Relaxed structures from a DFT study of CHCHCHCH adsorbed on Si-terminated tetragonal MoSi2(112)

They can include metastable forms and reference structures, such as a clean host or a free molecule. Learned potentials proposed many of the starting structures, and made any amorphous part.

A slab (C4H4Mo24Si60), relaxed in rev-vdW-DF2 with the first 48 atoms held:
92
Lattice="12.8556 0 0 -3.222 9.6417 0 0 0 25" pbc="T T F"
Si 3.178 3.18 6
Si 9.606 3.18 6
Si -0.039 6.394 6
Si 6.389 6.394 6
Si 3.172 9.608 6
Si 9.6 9.608 6
Si 5.609 2.397 6.673
Si 12.036 2.397 6.673
Si 2.392 5.611 6.673
Si 8.82 5.611 6.673
Si -0.825 8.825 6.673
Si 5.603 8.825 6.673
Mo 1.581 1.583 7.321
Mo 8.009 1.583 7.321
Mo 4.793 4.797 7.321
Mo 11.22 4.797 7.321
Mo 1.576 8.011 7.321
Mo 8.004 8.011 7.321
Si 3.982 0.769 7.968
Si 10.41 0.769 7.968
Si 0.765 3.983 7.968
Si 7.193 3.983 7.968
Si 3.977 7.197 7.968
Si 10.404 7.197 7.968
Si 3.196 3.199 8.641
Si 9.624 3.199 8.641
Si -0.02 6.413 8.641
Si 6.407 6.413 8.641
Si 3.191 9.627 8.641
Si 9.619 9.627 8.641
Mo 5.597 2.385 9.289
Mo 12.024 2.385 9.289
Mo 2.38 5.599 9.289
Mo 8.808 5.599 9.289
Mo -0.836 8.813 9.289
Mo 5.591 8.813 9.289
Si 1.57 1.571 9.937
Si 7.997 1.571 9.937
Si 4.781 4.785 9.937
Si 11.209 4.785 9.937
Si 1.564 7.999 9.937
Si 7.992 7.999 9.937
Si 4 0.787 10.609
Si 10.428 0.787 10.609
Si 0.784 4.001 10.609
Si 7.212 4.001 10.609
Si 3.995 7.215 10.609
Si 10.423 7.215 10.609
Mo 6.408 6.418 11.234
Mo 3.209 3.208 11.309
Mo 9.618 3.192 11.272
Mo -0.032 6.416 11.272
Mo 3.182 9.608 11.264
Mo 9.623 9.634 11.301
Si 5.66 2.33 11.858
Si 12.024 2.39 11.885
Si 8.813 5.603 11.859
Si 2.32 5.666 11.857
Si -0.824 8.813 11.893
Si 5.601 8.817 11.86
Si 1.583 1.609 12.479
Si 4.883 4.891 12.488
Si 11.214 4.794 12.743
Si 7.977 8.002 12.726
Si 7.975 1.583 12.78
Si 1.579 7.98 12.796
Mo 0.778 3.971 13.147
Mo 10.417 7.21 13.141
Mo 3.978 0.798 13.16
Mo 10.454 0.79 13.174
Mo 7.198 4.033 13.164
Mo 4.021 7.207 13.159
Si 9.539 3.203 13.857
Si -0.029 6.339 13.905
Si 6.366 6.445 13.855
Si 9.525 9.545 13.935
Si 3.075 9.622 13.906
Si 4.919 3.006 14.084
Si 2.996 4.915 14.076
Si 8.736 5.8 14.326
Si 5.487 9.037 14.32
Si -0.765 8.82 14.385
Si 11.833 2.666 14.482
Si 2.387 2.428 14.555
C 1.179 0.14 15.44
C 1.607 1.479 16.088
H -2.537 9.12 16.179
C -0.656 2.62 16.309
H 2.437 1.26 16.783
C 0.513 2.18 16.829
H 11.472 3.072 16.993
H 0.689 2.315 17.903

A slab (C4H4Mo24Si60), relaxed in rev-vdW-DF2 with the first 48 atoms held:
92
Lattice="12.8556 0 0 -3.222 9.6417 0 0 0 25" pbc="T T F"
Si 3.178 3.18 6
Si 9.606 3.18 6
Si -0.039 6.394 6
Si 6.389 6.394 6
Si 3.172 9.608 6
Si 9.6 9.608 6
Si 5.609 2.397 6.673
Si 12.036 2.397 6.673
Si 2.392 5.611 6.673
Si 8.82 5.611 6.673
Si -0.825 8.825 6.673
Si 5.603 8.825 6.673
Mo 1.581 1.583 7.321
Mo 8.009 1.583 7.321
Mo 4.793 4.797 7.321
Mo 11.22 4.797 7.321
Mo 1.576 8.011 7.321
Mo 8.004 8.011 7.321
Si 3.982 0.769 7.968
Si 10.41 0.769 7.968
Si 0.765 3.983 7.968
Si 7.193 3.983 7.968
Si 3.977 7.197 7.968
Si 10.404 7.197 7.968
Si 3.196 3.199 8.641
Si 9.624 3.199 8.641
Si -0.02 6.413 8.641
Si 6.407 6.413 8.641
Si 3.191 9.627 8.641
Si 9.619 9.627 8.641
Mo 5.597 2.385 9.289
Mo 12.024 2.385 9.289
Mo 2.38 5.599 9.289
Mo 8.808 5.599 9.289
Mo -0.836 8.813 9.289
Mo 5.591 8.813 9.289
Si 1.57 1.571 9.937
Si 7.997 1.571 9.937
Si 4.781 4.785 9.937
Si 11.209 4.785 9.937
Si 1.564 7.999 9.937
Si 7.992 7.999 9.937
Si 4 0.787 10.609
Si 10.428 0.787 10.609
Si 0.784 4.001 10.609
Si 7.212 4.001 10.609
Si 3.995 7.215 10.609
Si 10.423 7.215 10.609
Mo 3.191 3.197 11.261
Mo 9.612 3.195 11.262
Mo -0.025 6.402 11.266
Mo 6.391 6.41 11.279
Mo 3.184 9.602 11.251
Mo 9.62 9.611 11.255
Si 12.039 2.396 11.84
Si 5.615 2.398 11.862
Si 2.388 5.623 11.859
Si 8.818 5.614 11.852
Si -0.818 8.826 11.854
Si 5.597 8.828 11.877
Si 1.583 1.567 12.727
Si 8.044 1.574 12.735
Si 4.803 4.788 12.709
Si 11.223 4.783 12.725
Si 1.564 7.978 12.745
Si 8.028 8.018 12.719
Mo 10.467 0.804 13.148
Mo 4.029 0.806 13.166
Mo 0.783 4.006 13.156
Mo 7.231 4.026 13.183
Mo -2.408 7.236 13.174
Mo 4.008 7.255 13.286
Si 3.243 3.124 13.836
Si 6.446 6.383 13.843
Si 3.238 9.633 13.776
Si 9.643 3.137 13.869
Si 0 6.385 13.863
Si 9.642 9.599 13.857
Si -0.683 2.347 14.312
Si 2.519 5.351 14.341
Si 9.049 5.509 14.33
Si -0.691 8.805 14.349
Si 5.842 2.29 14.373
Si 5.956 8.705 14.463
C 3.529 6.365 15.473
C 3.287 7.731 15.723
H 2.242 8.072 15.694
H 4.425 5.92 15.921
C 5.459 8.83 16.275
C 4.213 8.462 16.622
H 6.119 9.297 17.013
H 3.819 8.663 17.628

A slab (C4H4Mo24Si60), relaxed in rev-vdW-DF2 with the first 48 atoms held:
92
Lattice="12.8556 0 0 -3.222 9.6417 0 0 0 25" pbc="T T F"
Si 3.178 3.18 6
Si 9.606 3.18 6
Si -0.039 6.394 6
Si 6.389 6.394 6
Si 3.172 9.608 6
Si 9.6 9.608 6
Si 5.609 2.397 6.673
Si 12.036 2.397 6.673
Si 2.392 5.611 6.673
Si 8.82 5.611 6.673
Si -0.825 8.825 6.673
Si 5.603 8.825 6.673
Mo 1.581 1.583 7.321
Mo 8.009 1.583 7.321
Mo 4.793 4.797 7.321
Mo 11.22 4.797 7.321
Mo 1.576 8.011 7.321
Mo 8.004 8.011 7.321
Si 3.982 0.769 7.968
Si 10.41 0.769 7.968
Si 0.765 3.983 7.968
Si 7.193 3.983 7.968
Si 3.977 7.197 7.968
Si 10.404 7.197 7.968
Si 3.196 3.199 8.641
Si 9.624 3.199 8.641
Si -0.02 6.413 8.641
Si 6.407 6.413 8.641
Si 3.191 9.627 8.641
Si 9.619 9.627 8.641
Mo 5.597 2.385 9.289
Mo 12.024 2.385 9.289
Mo 2.38 5.599 9.289
Mo 8.808 5.599 9.289
Mo -0.836 8.813 9.289
Mo 5.591 8.813 9.289
Si 1.57 1.571 9.937
Si 7.997 1.571 9.937
Si 4.781 4.785 9.937
Si 11.209 4.785 9.937
Si 1.564 7.999 9.937
Si 7.992 7.999 9.937
Si 4 0.787 10.609
Si 10.428 0.787 10.609
Si 0.784 4.001 10.609
Si 7.212 4.001 10.609
Si 3.995 7.215 10.609
Si 10.423 7.215 10.609
Mo 3.183 3.182 11.259
Mo 9.625 3.203 11.318
Mo -0.023 6.398 11.259
Mo 6.4 6.405 11.277
Mo 3.183 9.619 11.273
Mo 9.607 9.615 11.261
Si -0.82 8.83 11.845
Si 5.596 2.412 11.869
Si 12.038 2.4 11.851
Si 2.396 5.611 11.85
Si 8.816 5.593 11.884
Si 5.596 8.834 11.853
Si -1.589 4.821 12.637
Si 1.593 1.553 12.723
Si 7.999 1.559 12.721
Si 4.797 4.768 12.737
Si 1.579 7.977 12.72
Si 8.02 8.016 12.672
Mo 4.018 0.799 13.17
Mo 10.458 0.812 13.187
Mo 0.812 4.014 13.17
Mo 7.214 4.03 13.181
Mo -2.414 7.239 13.152
Mo 4.028 7.233 13.185
Si 3.223 3.128 13.856
Si 9.547 3.093 13.924
Si -0.02 6.337 13.867
Si 6.453 6.366 13.857
Si 3.211 9.512 13.864
Si 9.652 9.536 13.867
Si 5.927 2.119 14.348
Si -0.517 2.225 14.302
Si 2.647 5.476 14.328
Si -0.591 8.701 14.311
Si 5.873 8.706 14.332
Si 8.934 5.659 14.397
C 6.581 3.461 15.421
C 9.66 4.293 15.502
H 5.702 4.04 15.756
H 10.68 4.512 15.851
C 7.546 3.261 16.508
C 8.862 3.576 16.531
H 7.138 2.833 17.434
H 9.428 3.293 17.424

A slab (C4H4Mo24Si60), relaxed in rev-vdW-DF2 with the first 48 atoms held:
92
Lattice="12.8556 0 0 -3.222 9.6417 0 0 0 25" pbc="T T F"
Si 3.178 3.18 6
Si 9.606 3.18 6
Si -0.039 6.394 6
Si 6.389 6.394 6
Si 3.172 9.608 6
Si 9.6 9.608 6
Si 5.609 2.397 6.673
Si 12.036 2.397 6.673
Si 2.392 5.611 6.673
Si 8.82 5.611 6.673
Si -0.825 8.825 6.673
Si 5.603 8.825 6.673
Mo 1.581 1.583 7.321
Mo 8.009 1.583 7.321
Mo 4.793 4.797 7.321
Mo 11.22 4.797 7.321
Mo 1.576 8.011 7.321
Mo 8.004 8.011 7.321
Si 3.982 0.769 7.968
Si 10.41 0.769 7.968
Si 0.765 3.983 7.968
Si 7.193 3.983 7.968
Si 3.977 7.197 7.968
Si 10.404 7.197 7.968
Si 3.196 3.199 8.641
Si 9.624 3.199 8.641
Si -0.02 6.413 8.641
Si 6.407 6.413 8.641
Si 3.191 9.627 8.641
Si 9.619 9.627 8.641
Mo 5.597 2.385 9.289
Mo 12.024 2.385 9.289
Mo 2.38 5.599 9.289
Mo 8.808 5.599 9.289
Mo -0.836 8.813 9.289
Mo 5.591 8.813 9.289
Si 1.57 1.571 9.937
Si 7.997 1.571 9.937
Si 4.781 4.785 9.937
Si 11.209 4.785 9.937
Si 1.564 7.999 9.937
Si 7.992 7.999 9.937
Si 4 0.787 10.609
Si 10.428 0.787 10.609
Si 0.784 4.001 10.609
Si 7.212 4.001 10.609
Si 3.995 7.215 10.609
Si 10.423 7.215 10.609
Mo 3.18 3.197 11.258
Mo 9.62 3.199 11.274
Mo -0.042 6.406 11.263
Mo 6.401 6.402 11.255
Mo 3.192 9.612 11.255
Mo 9.618 9.599 11.274
Si 5.61 2.398 11.835
Si 12.036 2.405 11.857
Si 2.385 5.621 11.851
Si 8.82 5.619 11.86
Si -0.825 8.821 11.865
Si 5.61 8.827 11.853
Si 1.603 1.565 12.723
Si 8.012 1.565 12.73
Si 4.787 4.784 12.717
Si 11.22 4.78 12.739
Si 1.598 8.038 12.727
Si 8.01 7.993 12.736
Mo 4.032 0.818 13.141
Mo 7.199 4.008 13.144
Mo 10.463 0.802 13.176
Mo 0.808 4.025 13.174
Mo 4.016 7.238 13.171
Mo -2.389 7.223 13.315
Si 0.069 6.408 13.8
Si 6.412 6.383 13.84
Si -3.183 9.582 13.844
Si 3.209 3.137 13.86
Si 9.663 3.119 13.862
Si 3.215 9.601 13.863
Si -0.53 2.258 14.343
Si 5.74 2.349 14.304
Si 8.886 5.345 14.339
Si 2.639 5.494 14.335
Si 5.76 8.782 14.344
Si -0.527 8.795 14.452
C 9.557 6.593 15.479
H -1.468 5.515 15.729
C -1.932 6.513 15.788
H 8.954 7.409 15.888
C -0.675 8.586 16.31
C -1.291 7.466 16.719
H -0.226 9.28 17.027
H -1.328 7.181 17.781

A slab (C4H4Mo24Si60), relaxed in rev-vdW-DF2 with the first 48 atoms held:
92
Lattice="12.8556 0 0 -3.222 9.6417 0 0 0 25" pbc="T T F"
Si 3.178 3.18 6
Si 9.606 3.18 6
Si -0.039 6.394 6
Si 6.389 6.394 6
Si 3.172 9.608 6
Si 9.6 9.608 6
Si 5.609 2.397 6.673
Si 12.036 2.397 6.673
Si 2.392 5.611 6.673
Si 8.82 5.611 6.673
Si -0.825 8.825 6.673
Si 5.603 8.825 6.673
Mo 1.581 1.583 7.321
Mo 8.009 1.583 7.321
Mo 4.793 4.797 7.321
Mo 11.22 4.797 7.321
Mo 1.576 8.011 7.321
Mo 8.004 8.011 7.321
Si 3.982 0.769 7.968
Si 10.41 0.769 7.968
Si 0.765 3.983 7.968
Si 7.193 3.983 7.968
Si 3.977 7.197 7.968
Si 10.404 7.197 7.968
Si 3.196 3.199 8.641
Si 9.624 3.199 8.641
Si -0.02 6.413 8.641
Si 6.407 6.413 8.641
Si 3.191 9.627 8.641
Si 9.619 9.627 8.641
Mo 5.597 2.385 9.289
Mo 12.024 2.385 9.289
Mo 2.38 5.599 9.289
Mo 8.808 5.599 9.289
Mo -0.836 8.813 9.289
Mo 5.591 8.813 9.289
Si 1.57 1.571 9.937
Si 7.997 1.571 9.937
Si 4.781 4.785 9.937
Si 11.209 4.785 9.937
Si 1.564 7.999 9.937
Si 7.992 7.999 9.937
Si 4 0.787 10.609
Si 10.428 0.787 10.609
Si 0.784 4.001 10.609
Si 7.212 4.001 10.609
Si 3.995 7.215 10.609
Si 10.423 7.215 10.609
Mo 3.184 3.194 11.259
Mo 9.613 3.196 11.255
Mo -0.034 6.405 11.264
Mo 6.402 6.426 11.334
Mo 3.206 9.62 11.331
Mo 9.619 9.608 11.255
Si -0.807 2.413 11.838
Si 5.604 2.397 11.866
Si 2.388 5.613 11.863
Si 8.813 5.608 11.864
Si -0.818 8.815 11.859
Si 5.577 8.795 12.043
Si 8.055 1.629 12.587
Si 8.061 8.056 12.597
Si 1.564 1.567 12.701
Si 4.748 4.782 12.726
Si 11.218 4.779 12.7
Si 1.541 7.987 12.762
Mo 10.495 0.845 13.13
Mo 0.777 3.995 13.141
Mo 3.998 0.815 13.177
Mo 7.241 3.995 13.17
Mo 3.946 7.159 13.246
Mo 10.432 7.231 13.181
Si 6.275 0.026 13.842
Si 6.447 6.269 13.846
Si 9.589 9.601 13.848
Si 9.629 3.113 13.852
Si 3.117 3.205 13.854
Si -0.087 6.416 13.867
Si -0.685 2.39 14.344
Si 9.121 5.408 14.345
Si 5.428 2.689 14.357
Si 2.207 5.661 14.367
Si -0.873 8.981 14.367
Si 5.933 9.144 14.598
C 6.213 7.41 15.334
C 4.196 9.423 15.328
C 4.783 6.997 15.571
C 3.787 7.996 15.572
H 4.552 6.018 16.006
H 2.811 7.771 16.017
H 7.303 0.504 16.154
H 6.933 7.296 16.162
